Relaxed structures from a DFT study of the Σ55 (9-52)[11-2] symmetric tilt grain boundary in bcc Nb

They can include metastable forms and reference structures, such as a clean host or a free molecule. Learned potentials proposed many of the starting structures, and made any amorphous part.

One form of the boundary (Nb160), relaxed in r2SCAN:
160
Lattice="9.4403 -7.0722 0 6.7431 7.0722 0 0 0 25.5663" pbc="T T T"
Nb 6.438 0.898 0.114
Nb 10.452 -5.244 0.294
Nb 9.108 1.824 0.379
Nb 11.779 2.777 0.629
Nb 3.748 2.696 0.663
Nb 7.721 -3.391 0.892
Nb 10.444 -2.54 1.149
Nb 6.445 3.615 1.079
Nb 9.142 4.537 1.411
Nb 13.191 -1.652 1.451
Nb 5.056 -1.593 1.728
Nb 6.387 6.346 1.884
Nb 7.74 -0.695 1.951
Nb 10.383 0.191 2.095
Nb 2.357 0.167 2.307
Nb 13.093 1.093 2.363
Nb 9.101 -5.143 2.641
Nb 5.079 1.032 2.573
Nb 7.739 1.93 3.03
Nb 11.824 -4.248 3.1
Nb 10.43 2.922 3.253
Nb 6.36 -3.18 3.43
Nb 5.19 3.72 3.575
Nb 9.205 -2.458 3.672
Nb 11.944 -1.58 3.709
Nb 7.846 4.658 3.752
Nb 14.36 -0.59 4.529
Nb 3.565 -1.455 4.559
Nb 6.211 -0.51 4.763
Nb 8.906 0.298 4.776
Nb 0.783 0.395 4.804
Nb 11.596 1.181 4.811
Nb 7.676 -4.931 4.885
Nb 3.626 1.325 4.861
Nb 11.048 -1.395 6.028
Nb 5.535 -3.238 6.138
Nb 8.224 -2.355 6.102
Nb 4.154 3.931 6.11
Nb 6.997 4.861 6.053
Nb 9.583 3.027 6.15
Nb 10.989 -4.126 6.384
Nb 6.937 2.081 6.354
Nb 8.572 -5.116 7.204
Nb 4.475 1.122 7.162
Nb 12.577 1.078 7.241
Nb 1.819 0.184 7.338
Nb 9.731 0.356 7.484
Nb 7.058 -0.614 7.66
Nb 15.196 -0.712 7.814
Nb 4.367 -1.606 7.884
Nb 12.472 -1.607 8.273
Nb 8.45 4.568 8.34
Nb 9.722 -2.443 8.551
Nb 5.728 3.703 8.606
Nb 7.012 -3.345 8.819
Nb 3.015 2.81 9.029
Nb 11.111 2.841 8.962
Nb 8.427 1.943 9.186
Nb 9.82 -5.188 9.462
Nb 5.77 1.001 9.503
Nb 3.074 0.079 9.834
Nb 13.815 0.996 9.764
Nb 11.093 0.145 10.021
Nb 8.407 -0.76 10.284
Nb 7.119 6.232 10.251
Nb 5.737 -1.712 10.534
Nb 13.823 -1.708 10.619
Nb 9.809 4.434 10.799
Nb 11.08 -2.588 11.023
Nb 7.104 3.551 11.138
Nb 8.387 -3.486 11.353
Nb 4.392 2.68 11.443
Nb 12.452 2.682 11.636
Nb 1.686 1.768 11.848
Nb 9.777 1.768 11.848
Nb 7.103 0.854 12.061
Nb 8.42 -6.216 12.254
Nb 4.425 -0.05 12.344
Nb 12.451 -0.015 12.558
Nb 1.732 -0.948 12.674
Nb 9.746 -0.898 12.897
Nb 5.732 5.244 13.077
Nb 7.075 -1.824 13.162
Nb 4.405 -2.777 13.413
Nb 12.435 -2.696 13.446
Nb 8.462 3.391 13.675
Nb 9.738 -3.615 13.862
Nb 5.74 2.54 13.932
Nb 7.042 -4.537 14.194
Nb 2.992 1.652 14.234
Nb 11.128 1.593 14.511
Nb 9.797 -6.346 14.667
Nb 8.444 0.695 14.734
Nb 5.8 -0.191 14.878
Nb 3.09 -1.093 15.146
Nb 13.827 -0.167 15.09
Nb 11.105 -1.032 15.357
Nb 7.083 5.143 15.424
Nb 8.445 -1.93 15.813
Nb 4.359 4.248 15.883
Nb 5.753 -2.922 16.036
Nb 9.824 3.18 16.213
Nb 10.993 -3.72 16.359
Nb 8.337 -4.658 16.535
Nb 4.24 1.58 16.492
Nb 6.978 2.458 16.455
Nb 1.823 0.59 17.313
Nb 12.618 1.455 17.342
Nb 9.972 0.51 17.546
Nb 12.558 -1.325 17.644
Nb 4.588 -1.181 17.594
Nb 15.4 -0.395 17.587
Nb 7.277 -0.298 17.559
Nb 8.507 4.931 17.668
Nb 9.186 -4.861 18.836
Nb 5.135 1.395 18.811
Nb 12.029 -3.931 18.893
Nb 6.601 -3.027 18.933
Nb 7.959 2.355 18.885
Nb 10.649 3.238 18.921
Nb 9.247 -2.081 19.138
Nb 5.195 4.126 19.167
Nb 11.709 -1.122 19.945
Nb 3.607 -1.078 20.024
Nb 7.611 5.116 19.987
Nb 14.365 -0.184 20.121
Nb 6.452 -0.356 20.267
Nb 9.125 0.614 20.443
Nb 0.987 0.712 20.597
Nb 11.816 1.606 20.667
Nb 7.733 -4.568 21.123
Nb 3.711 1.607 21.056
Nb 6.462 2.443 21.334
Nb 10.455 -3.703 21.389
Nb 9.172 3.345 21.602
Nb 5.072 -2.841 21.745
Nb 13.168 -2.81 21.813
Nb 7.756 -1.943 21.969
Nb 6.364 5.188 22.245
Nb 10.413 -1.001 22.286
Nb 2.368 -0.996 22.547
Nb 13.11 -0.079 22.618
Nb 5.091 -0.145 22.805
Nb 9.064 -6.232 23.034
Nb 7.776 0.76 23.067
Nb 10.447 1.712 23.317
Nb 2.36 1.708 23.403
Nb 6.374 -4.434 23.582
Nb 5.104 2.588 23.806
Nb 9.079 -3.551 23.921
Nb 7.796 3.486 24.136
Nb 11.792 -2.68 24.226
Nb 3.732 -2.682 24.419
Nb 6.406 -1.768 24.631
Nb 5.057 5.304 24.631
Nb 9.08 -0.854 24.844
Nb 7.763 6.216 25.037
Nb 11.759 0.05 25.127
Nb 3.733 0.015 25.342
Nb 14.451 0.948 25.457

One form of the boundary (Nb84), relaxed in r2SCAN:
84
Lattice="8.0917 0 0 -1.3486 7.0722 0 0 0 26.8155" pbc="T T T"
Nb 5.595 5.374 0.185
Nb 0.229 6.264 0.61
Nb 4.262 0.099 0.847
Nb 6.938 1.005 1.127
Nb 1.568 1.899 1.537
Nb 4.266 2.806 1.757
Nb 6.97 3.707 2.107
Nb 1.574 4.59 2.497
Nb 4.245 5.488 2.713
Nb -1.131 6.398 3.062
Nb 2.9 0.239 3.405
Nb 5.592 1.169 3.633
Nb 0.252 2.043 4.042
Nb 2.915 2.94 4.402
Nb 5.588 3.836 4.601
Nb 0.201 4.707 5.023
Nb 2.882 5.609 5.225
Nb 5.656 6.476 5.391
Nb 1.552 0.4 6.002
Nb 4.219 1.328 6.132
Nb 7.046 2.115 6.355
Nb 1.507 3.019 7.298
Nb 4.164 3.921 7.485
Nb 6.801 4.818 7.578
Nb 1.407 5.722 7.606
Nb 4.282 6.698 7.619
Nb 6.485 2.134 8.813
Nb 3.619 1.276 8.901
Nb 0.994 0.375 9.073
Nb 5.308 6.3 9.848
Nb 2.573 5.476 9.873
Nb -0.104 4.54 10.069
Nb 5.177 3.644 10.524
Nb 2.431 2.758 10.701
Nb -0.229 1.859 11.202
Nb 5.131 1.006 11.493
Nb 2.475 0.07 11.679
Nb 6.571 6.207 12.111
Nb 3.822 5.296 12.389
Nb 1.151 4.401 12.601
Nb 6.541 3.506 13.044
Nb 3.836 2.599 13.337
Nb 1.148 1.698 13.593
Nb 6.514 0.809 14.018
Nb 2.481 6.974 14.254
Nb -0.195 6.067 14.535
Nb 5.176 5.173 14.945
Nb 2.477 4.266 15.165
Nb -0.226 3.365 15.515
Nb 5.169 2.482 15.905
Nb 2.498 1.584 16.121
Nb 7.874 0.674 16.47
Nb 3.843 6.833 16.812
Nb 1.151 5.903 17.04
Nb 6.491 5.029 17.45
Nb 3.828 4.132 17.81
Nb 1.156 3.237 18.008
Nb 6.542 2.365 18.431
Nb 3.861 1.463 18.633
Nb 1.087 0.596 18.799
Nb 5.191 6.672 19.41
Nb 2.524 5.745 19.54
Nb -0.302 4.958 19.762
Nb 5.236 4.053 20.706
Nb 2.58 3.151 20.892
Nb 2.461 0.374 21.027
Nb 5.337 1.351 21.014
Nb -0.058 2.254 20.986
Nb 0.258 4.938 22.221
Nb 3.124 5.797 22.309
Nb 5.749 6.697 22.481
Nb 1.435 0.772 23.256
Nb 4.17 1.596 23.28
Nb 6.847 2.532 23.476
Nb 1.566 3.428 23.931
Nb 4.312 4.315 24.109
Nb 6.972 5.214 24.609
Nb 1.612 6.066 24.9
Nb 4.268 7.002 25.087
Nb 0.172 0.865 25.519
Nb 2.921 1.776 25.797
Nb 5.592 2.671 26.008
Nb 0.202 3.566 26.452
Nb 2.907 4.474 26.745

One form of the boundary (Nb80), relaxed in r2SCAN:
80
Lattice="8.0917 0 0 -1.3486 7.0722 0 0 0 25.5538" pbc="T T T"
Nb 3.033 5.71 0.148
Nb 5.739 6.598 0.511
Nb 1.696 0.397 0.818
Nb 4.39 1.309 1.11
Nb 7.073 2.227 1.422
Nb 1.676 3.139 1.713
Nb 4.376 4.01 2.021
Nb 7.081 4.898 2.384
Nb 1.696 5.82 2.682
Nb 4.399 6.739 3.011
Nb 0.344 0.546 3.336
Nb 3.073 1.461 3.611
Nb 5.733 2.371 3.982
Nb 0.29 3.286 4.24
Nb 3.004 4.179 4.543
Nb 5.712 5.024 4.811
Nb 0.317 5.919 5.251
Nb 3.044 6.935 5.509
Nb 7.173 0.683 5.86
Nb 1.796 1.539 5.925
Nb 4.262 2.531 6.717
Nb 6.843 3.488 6.961
Nb 1.475 4.333 7.017
Nb 4.279 5.28 7.096
Nb 0.908 1.743 8.212
Nb 6.195 0.797 8.292
Nb 2.123 7.024 8.347
Nb -0.458 6.067 8.592
Nb 2.453 4.219 9.449
Nb 5.168 5.075 9.384
Nb -0.328 3.399 9.8
Nb 5.037 2.383 10.058
Nb 2.341 1.488 10.497
Nb 7.724 0.643 10.766
Nb 3.661 6.822 11.069
Nb 1.013 5.907 11.327
Nb 6.445 4.997 11.698
Nb 3.716 4.082 11.973
Nb 1.027 3.203 12.298
Nb 6.416 2.284 12.626
Nb 3.71 1.362 12.925
Nb 1.004 0.474 13.288
Nb 5.047 6.676 13.595
Nb 2.353 5.763 13.887
Nb -0.33 4.845 14.199
Nb 5.067 3.933 14.49
Nb 2.368 3.062 14.798
Nb -0.338 2.174 15.16
Nb 5.047 1.252 15.459
Nb 2.344 0.333 15.788
Nb 6.399 6.526 16.113
Nb 3.67 5.611 16.388
Nb 1.01 4.701 16.759
Nb 6.453 3.787 17.017
Nb 3.74 2.893 17.32
Nb 1.031 2.048 17.588
Nb 6.426 1.153 18.028
Nb 3.699 0.137 18.286
Nb -0.43 6.389 18.636
Nb 4.947 5.533 18.702
Nb 2.481 4.541 19.494
Nb -0.1 3.584 19.738
Nb 5.268 2.739 19.794
Nb 2.464 1.793 19.873
Nb 5.836 5.329 20.989
Nb 4.62 0.048 21.124
Nb 0.548 6.275 21.069
Nb 7.201 1.005 21.369
Nb 1.576 1.997 22.161
Nb 4.29 2.853 22.226
Nb 7.071 3.673 22.577
Nb 1.706 4.689 22.835
Nb 4.402 5.584 23.274
Nb -0.981 6.429 23.543
Nb 3.082 0.251 23.846
Nb 5.73 1.165 24.104
Nb 0.298 2.075 24.475
Nb 3.027 2.99 24.75
Nb 5.716 3.869 25.075
Nb 0.327 4.788 25.403

One form of the boundary (Nb78), relaxed in r2SCAN:
78
Lattice="8.0917 0 0 -1.3486 7.0722 0 0 0 24.884" pbc="T T T"
Nb 6.355 6.087 0.125
Nb 1.006 6.995 0.506
Nb 5.034 0.817 0.717
Nb 7.733 1.717 1.102
Nb 2.341 2.636 1.46
Nb 5.026 3.536 1.666
Nb -0.331 4.439 2.058
Nb 2.343 5.333 2.403
Nb 5.021 6.245 2.614
Nb 1.003 0.042 3.024
Nb 3.665 0.915 3.273
Nb 6.419 1.834 3.503
Nb 1.005 2.793 4.002
Nb 3.683 3.71 4.175
Nb 6.459 4.531 4.384
Nb 0.981 5.465 5.142
Nb 3.643 6.337 5.324
Nb 7.65 0.181 5.483
Nb 2.172 1.081 5.784
Nb 5.006 1.989 5.824
Nb -0.011 2.991 6.64
Nb 2.777 3.64 6.837
Nb 5.65 4.45 6.831
Nb 3.427 0.226 7.802
Nb 6.286 1.168 7.861
Nb -0.726 6.564 7.988
Nb 4.42 5.652 8.674
Nb 1.578 4.715 8.797
Nb 7.054 3.831 9.24
Nb 4.36 2.916 9.352
Nb 1.681 2.008 9.458
Nb 7.162 1.078 10.254
Nb 4.407 0.223 10.407
Nb 0.376 6.405 10.589
Nb 5.766 5.464 11.102
Nb 3.045 4.545 11.322
Nb 0.381 3.671 11.603
Nb 5.726 2.801 12.03
Nb 3.047 1.876 12.202
Nb 0.388 0.985 12.567
Nb 5.737 0.077 12.948
Nb 1.709 6.255 13.159
Nb -0.99 5.356 13.544
Nb 4.402 4.437 13.902
Nb 1.717 3.536 14.108
Nb 7.074 2.634 14.5
Nb 4.4 1.739 14.845
Nb 1.722 0.827 15.056
Nb 5.74 7.03 15.466
Nb 3.079 6.157 15.715
Nb 0.324 5.238 15.945
Nb 5.738 4.279 16.444
Nb 3.06 3.363 16.617
Nb 0.284 2.541 16.826
Nb 5.762 1.607 17.584
Nb 3.1 0.735 17.766
Nb -0.907 6.891 17.925
Nb 4.571 5.991 18.226
Nb 1.737 5.083 18.266
Nb 6.754 4.081 19.082
Nb 1.093 2.623 19.273
Nb 3.966 3.432 19.279
Nb 3.316 6.846 20.244
Nb 0.457 5.904 20.303
Nb 7.469 0.508 20.43
Nb 2.323 1.42 21.116
Nb 5.165 2.358 21.239
Nb -0.311 3.241 21.682
Nb 2.383 4.156 21.794
Nb 5.062 5.065 21.9
Nb -0.419 5.994 22.696
Nb 2.336 6.849 22.849
Nb 6.367 0.667 23.031
Nb 0.977 1.608 23.544
Nb 3.698 2.527 23.764
Nb 6.363 3.402 24.045
Nb 1.017 4.271 24.472
Nb 3.696 5.197 24.644

The cleaved cell (Nb78), relaxed in r2SCAN:
78
Lattice="8.0917 0 0 -1.3486 7.0722 0 0 0 37.884" pbc="T T F"
Nb 5.783 1.126 7.087
Nb 3.133 0.305 7.253
Nb -0.911 6.558 7.568
Nb 4.45 5.687 7.732
Nb 1.734 4.803 7.984
Nb 7.156 3.866 8.333
Nb 4.452 2.948 8.612
Nb 1.778 2.073 8.888
Nb 7.13 1.131 9.312
Nb 4.413 0.241 9.639
Nb 0.38 6.386 9.9
Nb 5.8 5.477 10.206
Nb 3.109 4.577 10.494
Nb 0.429 3.696 10.783
Nb 5.805 2.813 11.187
Nb 3.088 1.912 11.457
Nb 0.384 0.988 11.773
Nb 5.769 0.085 12.147
Nb 1.739 6.269 12.372
Nb -0.962 5.349 12.735
Nb 4.449 4.45 13.074
Nb 1.755 3.519 13.291
Nb 7.1 2.618 13.68
Nb 4.426 1.742 14.03
Nb 1.747 0.814 14.272
Nb 5.772 7.019 14.651
Nb 3.117 6.145 14.909
Nb 0.357 5.22 15.123
Nb 5.772 4.27 15.617
Nb 3.101 3.348 15.805
Nb 0.319 2.525 16.022
Nb 5.795 1.598 16.781
Nb 3.127 0.721 16.96
Nb -0.884 6.875 17.118
Nb 1.757 5.07 17.445
Nb 4.599 5.978 17.414
Nb 6.767 4.062 18.287
Nb 1.116 2.61 18.461
Nb 3.984 3.423 18.475
Nb 3.338 6.82 19.433
Nb 0.48 5.873 19.495
Nb 7.482 0.492 19.61
Nb 2.328 1.394 20.313
Nb 5.174 2.333 20.433
Nb -0.303 3.209 20.872
Nb 2.397 4.128 20.99
Nb 5.082 5.042 21.089
Nb -0.4 5.966 21.878
Nb 2.358 6.824 22.037
Nb 6.386 0.642 22.234
Nb 1.004 1.577 22.748
Nb 3.728 2.503 22.957
Nb 6.388 3.376 23.239
Nb 1.035 4.249 23.638
Nb 3.705 5.186 23.845
Nb 6.364 6.062 24.206
Nb 1.026 6.97 24.586
Nb 5.067 0.82 24.803
Nb 7.75 1.703 25.166
Nb 2.368 2.636 25.52
Nb 5.057 3.52 25.74
Nb -0.337 4.422 26.11
Nb 2.366 5.35 26.421
Nb 5.076 6.247 26.695
Nb 1.045 0.059 27.105
Nb 3.73 0.94 27.386
Nb 6.422 1.842 27.677
Nb 1.003 2.751 27.987
Nb 3.691 3.677 28.243
Nb 6.406 4.566 28.576
Nb 1.051 5.511 28.996
Nb 3.723 6.381 29.27
Nb 7.78 0.228 29.555
Nb 2.362 1.162 29.899
Nb 5.077 2.043 30.151
Nb -0.282 2.919 30.315
Nb 2.416 3.738 30.634
Nb 5.051 4.553 30.797
